Relaxed structures from a DFT study of Hf(HCl)(NH) adsorbed on Hf/N-terminated HfN(100)

They can include metastable forms and reference structures, such as a clean host or a free molecule. Learned potentials proposed many of the starting structures, and made any amorphous part.

A slab (ClH2Hf41N41), relaxed in rev-vdW-DF2 with the first 40 atoms held:
85
Lattice="10.1277 0 0 0 10.1277 0 0 0 25" pbc="T T F"
N 0.01 0 6
Hf 5.074 0 6
N 3.048 1.013 6
Hf 8.112 1.013 6
Hf 1.023 2.026 6
N 6.087 2.026 6
Hf 4.061 3.038 6
N 9.125 3.038 6
N 2.035 4.051 6
Hf 7.099 4.051 6
Hf 0.01 5.064 6
N 5.074 5.064 6
Hf 3.048 6.077 6
N 8.112 6.077 6
N 1.023 7.089 6
Hf 6.087 7.089 6
N 4.061 8.102 6
Hf 9.125 8.102 6
Hf 2.035 9.115 6
N 7.099 9.115 6
Hf 0.01 0 8.265
N 5.074 0 8.265
Hf 3.048 1.013 8.265
N 8.112 1.013 8.265
N 1.023 2.026 8.265
Hf 6.087 2.026 8.265
N 4.061 3.038 8.265
Hf 9.125 3.038 8.265
Hf 2.035 4.051 8.265
N 7.099 4.051 8.265
N 0.01 5.064 8.265
Hf 5.074 5.064 8.265
N 3.048 6.077 8.265
Hf 8.112 6.077 8.265
Hf 1.023 7.089 8.265
N 6.087 7.089 8.265
Hf 4.061 8.102 8.265
N 9.125 8.102 8.265
N 2.035 9.115 8.265
Hf 7.099 9.115 8.265
Hf 5.056 0.011 10.522
Hf 8.142 1.019 10.515
Hf 4.036 3.03 10.518
Hf 7.12 4.041 10.526
Hf 0.029 5.062 10.529
Hf 3.009 6.073 10.529
Hf 6.087 7.09 10.507
Hf 9.163 8.108 10.519
Hf 2.009 9.116 10.52
N 3.037 1.009 10.567
Hf 1.018 2.022 10.628
N 6.089 2.027 10.561
N 9.132 3.04 10.567
N 2.033 4.046 10.562
N 5.071 5.064 10.561
N 8.118 6.083 10.566
N 1.021 7.09 10.555
N 4.053 8.098 10.566
N 7.105 9.114 10.565
N 0.009 10.125 10.579
Hf 6.084 2.029 12.702
Hf 5.089 5.063 12.7
Hf 8.104 6.094 12.71
Hf 4.066 8.081 12.709
N 2.058 9.093 12.745
Hf 7.074 9.115 12.699
Hf 3.12 0.982 12.795
N 8.08 1.002 12.766
N 1.02 2.021 12.844
N 4.084 3.046 12.792
Hf 9.059 3.081 12.806
Hf 2.079 4.11 12.81
N 10.122 5.084 12.787
N 3.067 6.102 12.815
N 6.086 7.089 12.838
N 9.104 8.097 12.809
N 7.087 4.058 12.866
Hf 1.025 7.085 12.928
N 5.083 10.121 12.861
Hf 10.093 10.071 12.944
H 0.979 7.176 14.822
Hf 0.999 2.008 14.914
N 0.206 0.21 15.043
Cl 2.2 4.118 15.493
H 0.16 9.476 15.596

A slab (ClH2Hf41N41), relaxed in rev-vdW-DF2 with the first 40 atoms held:
85
Lattice="10.1277 0 0 0 10.1277 0 0 0 25" pbc="T T F"
N 0.01 0 6
Hf 5.074 0 6
N 3.048 1.013 6
Hf 8.112 1.013 6
Hf 1.023 2.026 6
N 6.087 2.026 6
Hf 4.061 3.038 6
N 9.125 3.038 6
N 2.035 4.051 6
Hf 7.099 4.051 6
Hf 0.01 5.064 6
N 5.074 5.064 6
Hf 3.048 6.077 6
N 8.112 6.077 6
N 1.023 7.089 6
Hf 6.087 7.089 6
N 4.061 8.102 6
Hf 9.125 8.102 6
Hf 2.035 9.115 6
N 7.099 9.115 6
Hf 0.01 0 8.265
N 5.074 0 8.265
Hf 3.048 1.013 8.265
N 8.112 1.013 8.265
N 1.023 2.026 8.265
Hf 6.087 2.026 8.265
N 4.061 3.038 8.265
Hf 9.125 3.038 8.265
Hf 2.035 4.051 8.265
N 7.099 4.051 8.265
N 0.01 5.064 8.265
Hf 5.074 5.064 8.265
N 3.048 6.077 8.265
Hf 8.112 6.077 8.265
Hf 1.023 7.089 8.265
N 6.087 7.089 8.265
Hf 4.061 8.102 8.265
N 9.125 8.102 8.265
N 2.035 9.115 8.265
Hf 7.099 9.115 8.265
Hf 5.089 0.025 10.522
Hf 8.1 1.045 10.517
Hf 1.017 2.033 10.521
Hf 4.092 3.045 10.519
Hf 0.001 5.058 10.513
Hf 3.068 6.072 10.521
N 1.028 7.087 10.547
Hf 6.088 7.066 10.525
Hf 9.123 8.098 10.518
Hf 2.038 9.117 10.516
N 0.004 0.004 10.566
N 3.053 1.02 10.56
N 6.085 2.018 10.568
N 9.119 3.046 10.596
Hf 7.089 4.035 10.63
N 2.044 4.054 10.562
N 5.075 5.058 10.555
N 8.109 6.064 10.576
N 4.067 8.111 10.554
N 7.101 9.118 10.56
Hf 3.034 1.013 12.703
Hf 2.039 4.061 12.704
Hf 1.042 7.096 12.697
Hf 4.059 8.115 12.699
Hf 7.107 9.106 12.7
Hf 0.02 10.12 12.71
N 8.134 0.989 12.766
N 4.043 3.031 12.772
Hf 9.185 3.047 12.81
N 0.048 5.084 12.796
Hf 5.043 5.107 12.802
N 3.046 6.086 12.846
Hf 8.167 6.121 12.758
N 6.094 7.122 12.811
N 2.043 9.12 12.849
N 5.071 10.11 12.824
N 1.035 2.029 12.857
Hf 6.074 1.982 12.948
N 7.073 4.045 12.852
N 9.138 8.114 12.85
H 5.419 4.99 14.782
N 6.253 2.223 15.034
Hf 7.084 4.022 15.074
H 6.065 1.595 15.818
Cl 8.08 4.833 17.071

A slab (ClH2Hf41N41), relaxed in rev-vdW-DF2 with the first 40 atoms held:
85
Lattice="10.1277 0 0 0 10.1277 0 0 0 25" pbc="T T F"
N 0.01 0 6
Hf 5.074 0 6
N 3.048 1.013 6
Hf 8.112 1.013 6
Hf 1.023 2.026 6
N 6.087 2.026 6
Hf 4.061 3.038 6
N 9.125 3.038 6
N 2.035 4.051 6
Hf 7.099 4.051 6
Hf 0.01 5.064 6
N 5.074 5.064 6
Hf 3.048 6.077 6
N 8.112 6.077 6
N 1.023 7.089 6
Hf 6.087 7.089 6
N 4.061 8.102 6
Hf 9.125 8.102 6
Hf 2.035 9.115 6
N 7.099 9.115 6
Hf 0.01 0 8.265
N 5.074 0 8.265
Hf 3.048 1.013 8.265
N 8.112 1.013 8.265
N 1.023 2.026 8.265
Hf 6.087 2.026 8.265
N 4.061 3.038 8.265
Hf 9.125 3.038 8.265
Hf 2.035 4.051 8.265
N 7.099 4.051 8.265
N 0.01 5.064 8.265
Hf 5.074 5.064 8.265
N 3.048 6.077 8.265
Hf 8.112 6.077 8.265
Hf 1.023 7.089 8.265
N 6.087 7.089 8.265
Hf 4.061 8.102 8.265
N 9.125 8.102 8.265
N 2.035 9.115 8.265
Hf 7.099 9.115 8.265
Hf 5.051 0.007 10.528
Hf 8.137 1.015 10.53
Hf 4.033 3.03 10.5
Hf 7.114 4.049 10.513
Hf 0.019 5.034 10.53
Hf 3.033 6.06 10.525
N 8.115 6.08 10.546
Hf 6.082 7.097 10.515
Hf 9.129 8.111 10.526
Hf 2.028 9.139 10.526
N 0.009 -0.001 10.559
N 3.04 1.02 10.62
Hf 1.002 2.012 10.59
N 6.08 2.027 10.56
N 9.129 3.029 10.554
N 2.033 4.042 10.618
N 5.071 5.059 10.552
N 1.019 7.085 10.566
N 4.051 8.096 10.56
N 7.093 9.122 10.554
Hf 6.083 2.023 12.697
N 4.15 3.074 12.692
Hf 5.084 5.078 12.69
Hf 8.091 6.103 12.697
Hf 1.02 7.048 12.713
Hf 4.055 8.105 12.708
Hf 7.08 9.108 12.706
N 8.068 0.996 12.792
N 0.912 1.99 12.771
Hf 9.05 3.123 12.787
N 7.072 4.064 12.849
N 0.005 5.089 12.804
N 6.073 7.093 12.849
N 2.053 9.083 12.797
Hf -0.001 10.017 12.808
N 5.058 0.009 12.862
Hf 3.048 1.051 12.898
Hf 2.072 3.997 12.884
N 3.04 6.058 12.855
N 9.113 8.073 12.859
N 2.541 2.434 14.703
Hf 0.615 1.915 14.92
H 3.294 2.709 15.34
Cl 8.678 2.504 16.247
H 8.69 1.949 17.598
